Relaxed structures from a DFT study of interstitial H near the interface of amorphous HfO2 on amorphous InGaZnO4

They can include metastable forms and reference structures, such as a clean host or a free molecule. Learned potentials proposed many of the starting structures, and made any amorphous part.

A periodic cell (Ga20HHf40In20O160Zn20, charge -1), relaxed in r2SCAN:
261
Lattice="11 0 0 0 11 0 0 0 26.3517" pbc="T T T"
O 7.927 1.131 0.023
O 6.205 8.27 0.029
In 1.78 9.314 0.242
O 5.243 0.022 0.42
O 4.377 5.701 0.403
Ga 0.826 4.339 0.679
O 3.52 8.286 0.66
O 10.289 5.55 0.762
Zn 5.258 2.004 0.997
In 9.632 2.093 0.954
O 0.312 7.896 1.099
O 7.584 9.826 1.508
O 7.182 5.431 1.686
Zn 6.976 7.524 1.717
O 0.76 10.268 1.819
In 1.879 1.035 1.934
O 0.7 2.812 1.922
O 1.821 5.358 1.937
In 4.864 9.604 1.874
In 9.684 9.591 1.868
Zn 7.301 0.635 2.11
O 3.659 2.151 2.16
Ga 9.004 5.506 2.192
In 3.676 6.579 2.208
O 8.833 7.489 2.228
O 6.641 2.435 2.331
Ga 0.719 6.781 2.525
O 9.306 0.766 2.627
O 9.23 3.644 2.628
O 5.358 7.78 2.81
O 3.202 10.461 2.833
Zn 2.987 3.78 2.888
Zn 6.236 4.211 2.98
O 2.057 7.84 3.124
O 4.515 4.908 3.417
O 5.84 10.899 3.404
O 10.456 5.933 3.585
Ga 1.613 9.618 3.598
Zn 4.222 0.969 3.733
In 0.111 3.836 3.782
Zn 8.186 2.494 3.927
O 10.388 9.272 3.909
O 1.218 0.622 4.081
O 2.001 4.017 4.543
O 7.666 6.029 4.502
In 9.143 7.612 4.517
In 10.194 0.36 4.625
In 5.777 7.24 4.813
O 7.32 8.698 4.934
Ga 6.833 10.421 4.856
O 6.75 3.341 4.988
O 3.663 6.798 4.982
O 8.162 0.735 5.209
O 10.174 2.645 5.186
O 3.716 1.768 5.392
O 2.071 9.437 5.444
In 3.673 4.771 5.573
Ga 7.282 4.859 5.884
In 2.017 0.643 6.107
Zn 5.398 2.23 6.084
Ga 2.997 8.008 6.148
O 5.967 0.123 6.335
O 5.66 5.635 6.339
O 9.936 7.543 6.469
O 10.967 10.76 6.513
O 4.775 8.485 6.702
Zn 0.397 8.824 6.808
Ga 10.626 3.085 6.942
Ga 7.731 1.017 7.09
O 0.09 4.799 7.406
O 8.354 4.924 7.383
O 1.834 7.472 7.453
Ga 4.878 10.159 7.477
O 0.987 1.951 7.623
O 3.276 4.503 7.611
Ga 9.777 6.126 7.588
O 6.456 2.293 7.694
O 3.141 10.736 7.717
O 9.185 2.2 7.769
Zn 5.562 6.982 7.755
Zn 1.748 5.631 8.102
O 8.459 10.618 8.051
In 10.389 0.434 8.469
O 7.213 7.288 8.704
In 7.788 3.513 8.919
O 0.586 9.571 8.861
O 5.741 10.422 9.062
Zn 2.02 2.296 9.179
Ga 4.196 4.542 9.286
O 4.511 6.461 9.281
O 10.278 6.688 9.337
In 7.576 9.215 9.271
Ga 2.376 10.01 9.263
Zn 5.494 1.406 9.43
O 3.931 2.675 9.572
O 6.081 4.494 10.05
O 3.643 8.915 10.01
O 2.41 5.399 10.146
Ga 10.906 8.346 10.083
O 2.163 0.474 10.312
O 7.159 1.997 10.264
O 10.057 0.967 10.451
O 9.034 3.984 10.575
In 6.341 6.605 10.562
Ga 3.156 7.153 10.553
O 9.282 9.039 10.631
Ga 9.646 5.703 10.781
O 1.334 2.753 10.978
O 1.398 7.907 11.094
O 6.493 8.777 11.121
Ga 4.925 9.856 11.094
In 8.227 0.61 11.326
O 5.104 0.678 11.339
Zn 0.631 0.622 11.554
In 3.407 1.823 11.581
O 8.193 6.425 11.643
Zn 6.726 3.329 11.701
Ga 1.712 4.408 11.656
O 0 5.215 11.929
O 4.553 6.754 11.912
O 3.507 3.901 12.163
In 9.836 3.199 12.406
In 8.569 8.433 12.559
O 0.318 9.972 12.588
O 4.217 9.415 12.771
O 7.902 2.148 12.881
Ga 4.473 5.218 12.886
Ga 1.057 8.332 12.968
O 8.122 10.503 13.059
O 10.773 1.569 13.234
O 6.2 4.522 13.174
O 2.676 1.02 13.354
O 10.394 7.49 13.386
Zn 5.498 8.21 13.426
O 2.009 6.693 13.462
O 1.206 3.93 13.606
Zn 7.78 5.785 13.701
O 7.202 7.608 13.856
Zn 10.213 10.722 13.909
O 9.385 4.577 13.995
Hf 0.216 5.715 14.12
Zn 3.286 10.312 14.147
Hf 1.433 2.127 14.444
Hf 7.434 0.972 14.614
O 4.255 5.498 14.723
O 1.856 8.852 14.754
O 5.666 2.254 15.054
Hf 2.99 7.115 15.26
O 4.705 8.201 15.289
Hf 5.688 4.232 15.371
O 8.974 10.881 15.413
O 0.691 0.323 15.536
O 8.446 2.363 15.707
O 7.344 5.224 15.723
O 6.094 10.835 15.709
O 2.887 2.608 15.847
O 1.649 5.639 15.838
O 0.111 2.805 15.934
O 10.197 6.012 15.917
O 3.379 10.71 16.064
Hf 9.197 4.263 16.199
Hf 4.525 1.267 16.5
Hf 10.025 1.159 16.559
Hf 5.821 9.044 16.724
Hf 1.316 9.733 16.687
O 7.516 8.087 16.886
O 2.406 7.839 17.138
O 10.81 8.264 17.114
O 5.372 4.261 17.309
Hf 0.606 6.413 17.434
Hf 1.766 3.349 17.461
O 10.89 4.337 17.654
O 10.468 10.6 17.831
O 5.089 7.398 17.874
O 5.853 1.464 18.02
O 8.314 4.606 17.987
Hf 6.737 6.095 18.081
Hf 9.038 8.769 18.092
O 9.339 2.004 18.275
O 3.473 2.269 18.255
O 2.252 10.252 18.339
O 5.104 9.909 18.506
O 1.036 1.96 18.639
O 2.119 5.139 18.552
O 7.965 10.412 18.561
Hf 3.538 8.491 18.976
Hf 5.218 3.217 19.121
O 8.118 7.177 19.133
Hf 9.825 3.811 19.304
O 10.592 6.112 19.305
Hf 9.645 0.455 19.609
Hf 2.566 0.837 19.648
O 5.834 5.287 19.646
Hf 6.299 0.234 19.719
O 1.656 7.767 19.679
O 9.964 8.845 19.969
O 6.857 2.534 20.133
O 4.572 1.271 20.359
Hf 1.38 5.752 20.363
O 0.48 0.157 20.596
O 8.694 4.826 20.616
O 4.254 7.585 20.62
O 2.984 9.919 20.603
O 9.693 2.219 20.725
O 0.449 4.011 20.716
O 4.143 3.823 20.751
Hf 9.26 6.776 20.848
O 8.095 0.196 20.911
Hf 0.793 9.116 21.019
O 2.276 1.962 21.364
O 5.973 9.917 21.407
Hf 4.651 5.709 21.532
Hf 7.535 3.541 21.706
O 0.146 7.005 21.745
Hf 0.385 2.197 21.839
O 7.87 7.844 21.813
O 2.538 5.938 21.976
O 6.491 5.211 22.212
Hf 4.182 9.219 22.224
Hf 4.129 2.329 22.292
Hf 7.903 9.796 22.375
O 2.066 8.681 22.592
O 10.061 9.531 22.559
O 4.035 0.217 22.819
O 6.169 2.453 22.856
O 8.873 5.681 23.033
O 5.072 7.369 23.038
O 8.775 2.822 23.168
O 4.136 4.281 23.173
O 0.611 0.793 23.434
Hf 1.506 6.961 23.442
O 0.468 3.368 23.48
Hf 7.157 6.75 23.476
O 8.522 0.114 24.011
O 7.18 8.834 24.054
O 3.28 2.119 24.277
Hf 9.757 4.317 24.252
Hf 10.399 10.402 24.372
O 6.127 0.378 24.549
O 3.994 9.254 24.485
Hf 7.342 2.037 24.551
O 0.016 6.038 24.577
O 2.939 6.339 24.681
Hf 4.14 0.233 24.845
O 5.876 5.821 24.844
O 0.627 8.619 24.894
Hf 1.226 2.019 24.995
Hf 3.97 4.338 25.137
Hf 4.582 7.404 25.323
O 8.165 3.774 25.411
O 8.259 6.771 25.403
O 5.548 3.076 25.734
Hf 7.256 10.079 25.771
O 10.841 0.755 25.911
O 10.704 3.279 25.875
H 7.563 7.314 25.852
Hf 10.199 7.309 25.907
O 9.316 9.288 25.926
O 2.212 3.704 25.954
O 2.418 0.385 26.091
Zn 6.72 4.769 26.292

A periodic cell (Ga20HHf40In20O160Zn20, charge +1), relaxed in r2SCAN:
261
Lattice="11 0 0 0 11 0 0 0 26.3517" pbc="T T T"
O 7.876 1.003 0.069
O 6.143 8.249 0.053
In 1.752 9.301 0.223
O 5.228 0.008 0.445
O 4.324 5.698 0.425
Ga 0.881 4.306 0.73
O 3.476 8.272 0.691
O 10.309 5.518 0.757
In 9.521 2.115 0.905
Zn 5.247 1.98 1.009
O 0.277 7.892 1.102
O 7.577 9.736 1.547
O 7.171 5.398 1.685
Zn 6.971 7.51 1.718
In 9.685 9.579 1.849
O 0.762 10.254 1.839
In 1.883 1.02 1.929
In 4.843 9.566 1.866
O 0.796 2.838 2.019
O 1.819 5.363 1.987
Zn 7.271 0.57 2.084
O 3.671 2.125 2.195
Ga 9.001 5.475 2.173
In 3.651 6.566 2.225
O 8.825 7.435 2.258
O 6.646 2.404 2.358
Ga 0.689 6.78 2.523
O 9.282 0.783 2.619
O 9.236 3.627 2.63
O 5.346 7.748 2.821
Zn 2.946 3.738 2.914
Zn 6.195 4.192 2.936
O 3.203 10.443 2.854
O 2.021 7.825 3.157
O 5.838 10.866 3.413
O 4.493 4.865 3.461
O 10.451 5.908 3.597
Ga 1.613 9.61 3.591
Zn 4.228 0.941 3.738
In 0.106 3.836 3.8
Zn 8.142 2.459 3.871
O 10.345 9.275 3.909
O 1.22 0.613 4.093
O 7.65 6.011 4.535
In 9.129 7.593 4.499
In 10.19 0.367 4.599
O 1.992 4.003 4.596
In 5.783 7.217 4.81
Ga 6.84 10.397 4.854
O 6.753 3.302 5.014
O 3.674 6.814 4.97
O 7.31 8.672 4.962
O 8.165 0.711 5.211
O 10.186 2.636 5.197
O 3.732 1.751 5.402
O 2.061 9.436 5.448
In 3.644 4.804 5.572
Ga 7.263 4.829 5.896
In 2.016 0.63 6.098
Zn 5.42 2.18 6.08
Ga 2.996 8.012 6.141
O 5.976 0.106 6.333
O 5.638 5.608 6.341
O 9.934 7.519 6.449
O 10.957 10.755 6.494
O 4.771 8.477 6.705
Zn 0.389 8.811 6.777
Ga 10.638 3.068 6.942
Ga 7.742 1.001 7.085
O 0.084 4.78 7.421
O 8.349 4.907 7.384
O 1.825 7.448 7.421
Ga 4.878 10.15 7.476
O 1.001 1.935 7.607
O 3.277 4.504 7.596
Ga 9.774 6.113 7.577
O 6.474 2.277 7.694
Zn 5.556 6.971 7.747
O 3.143 10.731 7.702
O 9.195 2.182 7.762
O 8.462 10.605 8.048
Zn 1.742 5.625 8.115
In 10.399 0.41 8.446
O 7.208 7.285 8.682
O 0.593 9.559 8.826
In 7.813 3.487 8.924
O 5.752 10.428 9.044
Zn 2.036 2.289 9.161
Ga 4.206 4.54 9.276
O 4.522 6.443 9.273
O 10.274 6.697 9.315
In 7.571 9.208 9.257
Ga 2.374 10.007 9.255
Zn 5.515 1.411 9.435
O 3.947 2.682 9.543
O 6.113 4.485 10.022
O 3.656 8.91 9.965
O 2.398 5.418 10.118
Ga 10.902 8.356 10.067
O 2.166 0.479 10.285
O 7.193 1.972 10.269
O 10.1 0.955 10.41
Ga 3.159 7.16 10.54
O 9.043 3.985 10.575
In 6.351 6.607 10.556
O 9.281 9.061 10.6
Ga 9.649 5.71 10.765
O 1.365 2.769 10.948
O 1.402 7.937 11.065
O 6.494 8.793 11.085
Ga 4.924 9.867 11.068
O 5.086 0.691 11.303
In 8.318 0.661 11.362
Zn 0.658 0.647 11.556
In 3.409 1.847 11.569
Ga 1.718 4.425 11.644
O 8.206 6.454 11.605
Zn 6.767 3.353 11.695
O 0.004 5.232 11.909
O 4.56 6.766 11.883
O 3.527 3.934 12.116
In 9.866 3.257 12.449
In 8.594 8.465 12.552
O 0.295 9.988 12.563
O 4.207 9.433 12.734
O 7.943 2.193 12.881
Ga 4.486 5.237 12.876
Ga 1.069 8.366 12.954
O 8.122 10.529 13.045
O 10.806 1.598 13.203
O 6.216 4.55 13.152
O 2.689 1.045 13.341
O 2.014 6.728 13.433
O 10.404 7.515 13.363
Zn 5.501 8.238 13.391
O 1.216 3.959 13.577
Zn 7.787 5.814 13.71
O 7.201 7.624 13.795
O 9.391 4.628 14.001
Zn 10.29 10.758 13.951
Hf 0.228 5.75 14.12
Zn 3.33 10.348 14.146
Hf 1.47 2.166 14.455
Hf 7.468 1.016 14.629
O 4.262 5.532 14.702
O 1.878 8.9 14.727
O 5.695 2.305 15.061
Hf 3.001 7.156 15.233
O 4.707 8.248 15.235
Hf 5.693 4.273 15.374
O 9.018 10.935 15.414
O 0.722 0.368 15.522
O 8.473 2.41 15.721
O 7.344 5.277 15.731
O 6.119 10.909 15.707
O 1.654 5.68 15.806
O 2.914 2.653 15.852
O 0.14 2.852 15.915
O 10.206 6.046 15.92
O 3.439 10.751 16.066
Hf 9.201 4.311 16.231
Hf 4.564 1.328 16.53
Hf 10.058 1.224 16.583
O 7.55 8.32 16.704
Hf 5.793 9.115 16.682
Hf 1.345 9.773 16.677
O 2.433 7.874 17.115
O 10.848 8.316 17.052
O 5.396 4.274 17.314
Hf 0.629 6.455 17.412
Hf 1.78 3.372 17.48
O 10.877 4.33 17.679
O 5.115 7.44 17.827
O 10.481 10.641 17.817
Hf 9.037 8.892 17.934
O 8.297 4.636 18.009
O 5.899 1.495 18.066
Hf 6.664 6.086 18.064
O 9.347 2.034 18.301
O 3.507 2.29 18.273
O 2.277 10.268 18.337
O 2.117 5.179 18.539
O 5.113 9.925 18.524
O 7.978 10.492 18.549
O 1.069 1.931 18.593
O 8.089 7.29 18.963
Hf 3.531 8.515 18.976
Hf 5.281 3.243 19.177
O 10.601 6.151 19.23
Hf 9.772 3.846 19.339
Hf 9.627 0.479 19.633
Hf 2.588 0.865 19.642
O 5.775 5.353 19.622
Hf 6.295 0.195 19.726
O 1.648 7.799 19.659
O 9.953 8.906 19.898
O 6.928 2.744 20.223
Hf 1.338 5.769 20.35
O 4.637 1.303 20.39
O 0.481 0.186 20.599
Hf 9.257 6.96 20.614
O 4.228 7.603 20.623
O 2.984 9.94 20.608
O 0.457 4.009 20.692
O 8.744 4.965 20.68
O 9.695 2.242 20.762
O 4.128 3.833 20.756
O 8.075 0.181 20.931
Hf 0.797 9.146 21.006
O 2.299 1.961 21.372
O 5.976 9.86 21.418
Hf 4.575 5.721 21.521
O 0.087 7.028 21.695
Hf 0.403 2.195 21.849
Hf 7.615 3.681 21.862
O 7.935 7.77 21.877
O 2.48 5.941 21.974
O 6.398 5.27 22.163
Hf 4.158 9.215 22.238
Hf 4.159 2.341 22.302
Hf 7.892 9.759 22.39
O 10.056 9.544 22.535
O 2.036 8.676 22.583
O 4.051 0.209 22.828
O 6.198 2.516 22.932
O 5.011 7.363 23.082
O 4.091 4.278 23.183
O 8.817 2.708 23.279
O 8.568 5.31 23.275
O 0.625 0.766 23.446
Hf 1.446 6.956 23.425
O 0.492 3.338 23.52
Hf 7.087 6.705 23.493
O 8.499 0.055 24.034
O 7.162 8.787 24.067
O 3.299 2.1 24.299
Hf 9.78 4.194 24.367
Hf 10.395 10.386 24.363
O 6.118 0.313 24.549
O 10.903 6.034 24.504
O 3.926 9.243 24.52
Hf 7.345 1.949 24.57
O 2.861 6.338 24.696
Hf 4.136 0.214 24.853
O 5.828 5.765 24.872
O 0.597 8.596 24.893
Hf 1.251 1.977 25.016
Hf 3.984 4.306 25.15
Hf 4.513 7.374 25.334
O 8.212 6.732 25.462
O 8.262 3.557 25.654
O 5.555 3.053 25.767
Hf 7.239 10.009 25.781
O 10.815 0.724 25.916
H 7.522 7.303 25.879
Hf 10.164 7.276 25.901
O 9.299 9.25 25.941
O 10.79 3.22 25.962
O 2.253 3.66 26.005
O 2.408 0.373 26.121
Zn 6.779 4.719 26.261

A periodic cell (Ga20HHf40In20O160Zn20, charge +1), relaxed in r2SCAN:
261
Lattice="11 0 0 0 11 0 0 0 26.3517" pbc="T T T"
O 7.956 1.129 0.021
O 6.075 8.39 0.098
In 1.703 9.362 0.248
O 4.338 5.78 0.426
O 5.213 0.063 0.456
Zn 6.964 3.815 0.515
Ga 0.804 4.337 0.701
O 3.428 8.325 0.669
O 10.348 5.608 0.871
Zn 5.017 1.937 1.022
In 9.706 2.01 0.954
O 0.176 7.977 1.136
Zn 6.899 7.355 1.536
O 7.617 9.882 1.531
O 7.157 5.35 1.686
In 4.891 9.575 1.839
In 1.861 1.032 1.937
In 9.647 9.492 1.868
O 0.715 10.296 1.888
Zn 7.261 0.724 2.037
O 0.675 2.804 1.96
O 1.794 5.338 2
O 6.592 2.583 2.093
Ga 8.974 5.526 2.224
In 3.611 6.614 2.207
O 3.588 2.152 2.295
O 8.695 7.451 2.293
Ga 0.631 6.777 2.474
O 9.217 0.912 2.739
O 9.214 3.689 2.662
O 5.344 7.743 2.788
O 3.222 10.429 2.849
Zn 2.932 3.814 2.926
Zn 6.206 4.213 3.124
O 1.982 7.818 3.117
O 5.864 10.982 3.385
O 4.473 4.902 3.5
O 10.423 5.966 3.639
Ga 1.643 9.605 3.587
Zn 4.174 0.907 3.79
In 0.085 3.88 3.789
O 10.271 9.266 3.926
Zn 8.324 2.466 3.988
O 1.219 0.609 4.117
O 7.598 5.993 4.543
In 9.063 7.598 4.531
In 10.193 0.314 4.625
O 1.953 3.998 4.604
In 5.736 7.206 4.785
Ga 6.829 10.418 4.826
O 6.772 3.276 4.954
O 3.631 6.824 4.98
O 7.244 8.679 4.964
O 10.155 2.662 5.191
O 8.178 0.676 5.268
O 3.705 1.761 5.432
O 2.055 9.429 5.44
In 3.593 4.815 5.595
Ga 7.23 4.806 5.907
In 2.001 0.617 6.124
Zn 5.406 2.151 6.088
Ga 2.973 8.014 6.168
O 5.943 0.095 6.315
O 5.601 5.573 6.337
O 9.876 7.522 6.48
O 10.955 10.73 6.522
O 4.751 8.451 6.722
Zn 0.355 8.787 6.811
Ga 10.609 3.068 6.951
Ga 7.729 0.966 7.115
O 0.049 4.781 7.429
O 8.324 4.878 7.381
O 1.789 7.44 7.431
Ga 4.871 10.13 7.473
O 0.979 1.934 7.605
O 3.232 4.491 7.608
Ga 9.731 6.107 7.6
O 6.472 2.271 7.673
Zn 5.55 6.944 7.747
O 3.129 10.697 7.709
O 9.184 2.164 7.775
Zn 1.703 5.618 8.143
O 8.457 10.584 8.082
In 10.391 0.4 8.469
O 7.203 7.246 8.685
In 7.79 3.469 8.934
O 0.577 9.543 8.85
O 5.755 10.414 9.029
Zn 2.015 2.283 9.161
Ga 4.181 4.524 9.282
O 4.501 6.428 9.268
O 10.253 6.682 9.333
In 7.553 9.173 9.264
Ga 2.365 9.985 9.27
Zn 5.486 1.378 9.443
O 3.932 2.659 9.538
O 6.089 4.464 10.015
O 3.643 8.896 9.998
O 2.386 5.394 10.121
Ga 10.886 8.341 10.091
O 2.139 0.467 10.278
O 7.162 1.948 10.263
O 10.078 0.947 10.429
O 9.026 3.969 10.572
In 6.325 6.579 10.567
Ga 3.149 7.135 10.554
O 9.26 9.04 10.612
Ga 9.631 5.692 10.784
O 1.343 2.753 10.945
O 1.393 7.908 11.07
O 6.473 8.757 11.082
Ga 4.91 9.825 11.115
O 5.054 0.652 11.306
In 8.288 0.63 11.356
Zn 0.644 0.616 11.566
In 3.386 1.826 11.568
Ga 1.706 4.402 11.65
O 8.181 6.43 11.621
Zn 6.737 3.32 11.702
O 10.998 5.207 11.906
O 4.541 6.736 11.883
O 3.511 3.908 12.115
In 9.852 3.213 12.43
O 0.276 9.944 12.549
In 8.581 8.44 12.565
O 4.221 9.394 12.789
O 7.921 2.158 12.871
Ga 4.462 5.215 12.889
Ga 1.062 8.325 12.962
O 8.036 10.49 13.021
O 6.188 4.518 13.142
O 10.784 1.558 13.2
O 2.647 1.001 13.32
O 2.018 6.69 13.435
O 10.394 7.48 13.353
Zn 5.518 8.239 13.488
O 1.205 3.918 13.581
Zn 7.765 5.774 13.7
O 7.215 7.606 13.844
O 9.397 4.589 13.973
Zn 10.296 10.71 13.955
Hf 0.228 5.718 14.115
Zn 3.283 10.317 14.155
Hf 1.445 2.123 14.456
Hf 7.426 0.96 14.612
O 4.261 5.509 14.715
O 1.855 8.855 14.731
O 5.662 2.255 15.067
Hf 2.995 7.134 15.258
O 4.721 8.206 15.327
Hf 5.677 4.233 15.397
O 8.978 10.87 15.37
O 0.688 0.312 15.504
O 8.445 2.351 15.691
O 7.355 5.191 15.661
O 6.099 10.831 15.725
O 2.897 2.611 15.839
O 1.658 5.653 15.816
O 0.107 2.795 15.917
O 10.205 6.012 15.897
O 3.36 10.726 16.06
Hf 9.198 4.261 16.179
Hf 10.014 1.155 16.545
Hf 4.535 1.258 16.52
Hf 1.328 9.739 16.71
Hf 5.853 9.04 16.767
O 7.528 8.047 16.91
O 2.416 7.854 17.131
O 10.818 8.262 17.112
O 5.398 4.298 17.339
Hf 0.61 6.413 17.422
Hf 1.778 3.352 17.465
O 10.902 4.341 17.637
O 10.5 10.605 17.804
O 8.32 4.618 17.948
O 5.106 7.415 17.924
O 5.868 1.487 18.033
Hf 6.755 6.105 18.14
Hf 9.053 8.759 18.111
O 9.34 1.988 18.261
O 3.482 2.284 18.26
O 2.268 10.264 18.357
O 2.134 5.139 18.542
O 5.117 9.938 18.516
O 7.973 10.406 18.541
O 1.039 1.985 18.653
Hf 3.568 8.508 19.007
Hf 5.222 3.228 19.147
O 8.135 7.189 19.176
Hf 9.841 3.782 19.279
O 10.619 6.138 19.3
Hf 9.694 0.432 19.608
Hf 6.326 0.269 19.723
Hf 2.568 0.854 19.678
O 5.865 5.297 19.712
O 1.701 7.775 19.69
O 9.997 8.914 19.961
O 6.859 2.535 20.151
O 4.575 1.295 20.372
Hf 1.41 5.762 20.353
O 8.659 4.801 20.517
O 0.53 0.166 20.598
O 3.019 9.938 20.619
O 9.735 2.2 20.699
O 0.432 4.048 20.726
O 4.295 7.617 20.675
O 4.175 3.851 20.8
O 8.129 0.187 20.898
Hf 9.291 6.717 20.868
Hf 0.818 9.126 21.018
O 2.276 2.005 21.388
O 6.002 9.936 21.436
Hf 4.685 5.739 21.594
Hf 7.535 3.598 21.703
O 0.183 7.027 21.735
O 7.924 7.845 21.836
Hf 0.378 2.258 21.862
O 2.567 5.935 21.979
Hf 4.198 9.246 22.243
Hf 4.131 2.36 22.315
O 6.519 5.243 22.311
Hf 7.915 9.792 22.353
O 2.092 8.695 22.602
O 10.096 9.537 22.557
O 4.061 0.251 22.835
O 8.975 5.666 22.828
O 6.193 2.436 22.864
O 8.815 2.878 23.118
O 5.101 7.393 23.135
O 4.178 4.304 23.245
O 0.609 0.82 23.446
Hf 1.528 6.963 23.42
O 0.437 3.413 23.522
Hf 7.295 6.78 23.528
O 8.56 0.147 23.963
O 7.271 8.816 24.093
O 3.231 2.129 24.282
Hf 9.684 4.434 24.286
Hf 10.432 10.395 24.343
Hf 7.441 1.923 24.43
O 3.949 9.311 24.508
O 6.149 0.325 24.568
O 0.102 6.016 24.594
O 2.954 6.362 24.686
Hf 4.144 0.283 24.858
O 5.92 5.878 24.935
O 0.623 8.636 24.889
Hf 1.203 2.073 24.983
Hf 3.957 4.376 25.21
O 8.485 6.455 25.21
Hf 4.52 7.496 25.319
O 8.1 3.669 25.36
O 5.411 3.057 25.831
H 6.399 5.747 25.765
Hf 10.156 7.28 25.844
Hf 7.278 10.04 25.796
O 10.868 0.752 25.93
O 10.659 3.319 25.91
O 9.302 9.278 25.902
O 2.209 3.706 26.015
O 2.429 0.414 26.155
